Relaxed surfaces of CdCl2 (P4/nmm)

Miller indices refer to the conventional cell with roughly a = 4.6 Å, c = 6.3 Å. A slab's termination, or an adsorbate's site, needn't be the most stable one. Unless it was free, the lattice is the bulk crystal's, which may come from another functional.

A (101) slab (8 Cd and 16 Cl atoms), relaxed in r2SCAN+rVV10 with the first 10 atoms held:
24
Lattice="4.6946 0 0 0 7.7689 0 0 0 29.099" pbc="T T F"
Cl 1.174 7.736 11.744
Cl 1.174 4.348 12.12
Cl 3.521 1.938 13.239
Cl 3.521 6.318 13.614
Cd 1.174 7.391 14.428
Cd 3.521 3.827 14.671
Cl 1.174 4.9 15.485
Cl 1.174 1.511 15.86
Cl 3.521 6.87 16.979
Cl 3.521 3.481 17.355
Cl 1.174 0.405 6.666
Cl 1.174 4.392 7.443
Cd 3.521 0.324 7.601
Cl 3.521 2.273 9.29
Cl 3.521 6.331 9.442
Cd 1.174 4.455 9.767
Cd 3.521 0.568 11.122
Cd 1.174 2.881 17.977
Cd 3.521 6.762 19.331
Cl 1.174 4.887 19.656
Cl 1.174 1.176 19.809
Cd 1.174 3.125 21.498
Cl 3.521 6.825 21.656
Cl 3.521 3.044 22.433

A (102) slab (10 Cd and 20 Cl atoms), relaxed in r2SCAN+rVV10 with the first 10 atoms held:
30
Lattice="4.6946 0 0 0 11.2461 0 0 0 26.008" pbc="T T F"
Cd 1.174 7.088 10.898
Cl 1.174 4.387 11.066
Cl 3.521 2.427 12.358
Cd 3.521 10.973 12.526
Cl 1.174 8.393 12.877
Cl 3.521 5.748 13.131
Cd 1.174 3.168 13.482
Cl 1.174 0.468 13.65
Cl 3.521 9.754 14.942
Cd 3.521 7.053 15.11
Cl 1.174 5.985 6.106
Cd 3.521 5.862 7.149
Cl 3.521 10.974 7.217
Cl 3.521 3.347 7.488
Cd 1.174 10.705 8.336
Cl 1.174 8.227 8.578
Cl 3.521 6.164 9.692
Cl 1.174 1.466 9.84
Cd 3.521 3.239 9.916
Cl 3.521 9.892 10.453
Cl 1.174 4.249 15.555
Cd 1.174 10.902 16.092
Cl 3.521 1.429 16.168
Cl 1.174 7.977 16.316
Cl 3.521 5.913 17.43
Cd 3.521 3.436 17.672
Cl 1.174 10.794 18.52
Cl 1.174 3.166 18.791
Cd 1.174 8.279 18.859
Cl 3.521 8.156 19.902

A (113) slab (12 Cd and 24 Cl atoms), relaxed in r2SCAN+rVV10 with the first 20 atoms held:
36
Lattice="6.6392 0 0 3.3196 11.7258 0 0 0 27.7033" pbc="T T F"
Cl 4.979 9.355 11.223
Cl 8.299 9.355 11.223
Cd 6.639 11.475 11.49
Cl 6.639 3.82 11.751
Cl 6.639 0.344 12.447
Cd 3.32 4.415 12.708
Cl 4.979 6.535 12.975
Cl 8.299 6.535 12.975
Cd 3.32 8.656 13.243
Cl 3.32 1.001 13.504
Cl 6.639 9.251 14.2
Cd 6.639 1.596 14.461
Cl 1.66 3.716 14.728
Cl 4.979 3.716 14.728
Cd 6.639 5.837 14.995
Cl 3.32 9.907 15.256
Cl 3.32 6.431 15.952
Cd 6.639 10.502 16.213
Cl 1.66 0.897 16.48
Cl 4.979 0.897 16.48
Cl 3.32 8.333 7.786
Cl 6.639 6.104 8.928
Cd 3.32 10.213 9.118
Cl 1.715 0.428 9.317
Cl 4.924 0.428 9.317
Cd 6.639 1.986 10.308
Cl 3.32 3.205 10.67
Cd 6.639 7.223 10.949
Cd 3.32 3.028 16.754
Cl 6.639 7.047 17.033
Cd 3.32 8.266 17.395
Cl 5.035 9.824 18.386
Cl 8.244 9.824 18.386
Cd 6.639 0.039 18.585
Cl 3.32 4.148 18.775
Cl 6.639 1.919 19.917

A (102) slab (14 Cd and 28 Cl atoms), relaxed in r2SCAN+rVV10 with the first 16 atoms held:
42
Lattice="4.6946 0 0 0 11.2461 0 0 0 31.176" pbc="T T F"
Cd 3.521 10.973 12.526
Cl 1.174 8.393 12.877
Cl 3.521 5.748 13.131
Cd 1.174 3.168 13.482
Cl 1.174 0.468 13.65
Cl 3.521 9.754 14.942
Cd 3.521 7.053 15.11
Cl 1.174 4.473 15.461
Cl 3.521 1.829 15.715
Cd 1.174 10.495 16.066
Cl 1.174 7.794 16.234
Cl 3.521 5.834 17.526
Cd 3.521 3.134 17.694
Cl 1.174 0.554 18.045
Cl 3.521 9.155 18.299
Cd 1.174 6.575 18.65
Cl 1.174 5.907 6.161
Cl 3.521 0.029 6.949
Cd 3.521 5.85 7.194
Cl 3.521 3.392 7.763
Cd 1.174 11.15 8.012
Cl 1.174 8.617 8.111
Cl 3.521 6.488 9.661
Cl 1.174 1.318 10
Cd 3.521 3.673 10.186
Cd 1.174 8.008 10.502
Cl 3.521 9.785 10.454
Cl 1.174 4.469 11.106
Cl 3.521 2.374 12.403
Cl 1.174 3.928 18.773
Cl 3.521 1.833 20.07
Cl 1.174 7.763 20.722
Cd 3.521 9.54 20.674
Cd 1.174 2.629 20.99
Cl 3.521 4.984 21.176
Cl 1.174 11.06 21.515
Cl 3.521 8.931 23.065
Cd 3.521 6.398 23.164
Cl 1.174 2.91 23.413
Cd 1.174 0.452 23.982
Cl 1.174 6.273 24.227
Cl 3.521 0.395 25.015

A (113) slab (18 Cd and 36 Cl atoms), relaxed in r2SCAN+rVV10 with the first 20 atoms held:
54
Lattice="6.6392 0 0 3.3196 11.7258 0 0 0 32.9605" pbc="T T F"
Cl 3.32 1.001 13.504
Cl 6.639 9.251 14.2
Cd 6.639 1.596 14.461
Cl 1.66 3.716 14.728
Cl 4.979 3.716 14.728
Cd 6.639 5.837 14.995
Cl 3.32 9.907 15.256
Cl 3.32 6.431 15.952
Cd 6.639 10.502 16.213
Cl 1.66 0.897 16.48
Cl 4.979 0.897 16.48
Cd 3.32 3.017 16.747
Cl 6.639 7.088 17.008
Cl 6.639 3.612 17.704
Cd 3.32 7.683 17.965
Cl 4.979 9.803 18.233
Cl 8.299 9.803 18.233
Cd 6.639 0.198 18.5
Cl 3.32 4.269 18.761
Cl 3.32 0.793 19.457
Cl 3.32 8.434 7.687
Cl 6.639 6.057 9.004
Cl 1.678 0.508 9.233
Cl 4.961 0.508 9.233
Cd 3.32 10.199 9.173
Cd 6.639 2.055 10.352
Cl 3.32 3.119 10.677
Cd 6.639 7.335 10.938
Cl 5 9.439 11.205
Cl 8.279 9.439 11.205
Cd 3.32 0.024 11.271
Cl 6.639 3.875 11.842
Cl 6.639 0.336 12.415
Cd 3.32 4.35 12.721
Cl 4.951 6.536 12.921
Cl 8.327 6.536 12.921
Cd 3.32 8.666 13.2
Cd 6.639 4.854 19.761
Cl 5.008 6.983 20.04
Cl 8.271 6.983 20.04
Cd 6.639 9.17 20.24
Cl 6.639 1.457 20.546
Cl 3.32 9.644 21.118
Cd 3.32 1.769 21.69
Cl 1.68 4.08 21.755
Cl 4.959 4.08 21.755
Cd 3.32 6.184 22.023
Cl 6.639 10.4 22.284
Cd 3.32 11.464 22.609
Cl 1.678 1.286 23.728
Cl 4.961 1.286 23.728
Cd 6.639 3.321 23.788
Cl 3.32 7.462 23.956
Cl 6.639 5.086 25.274
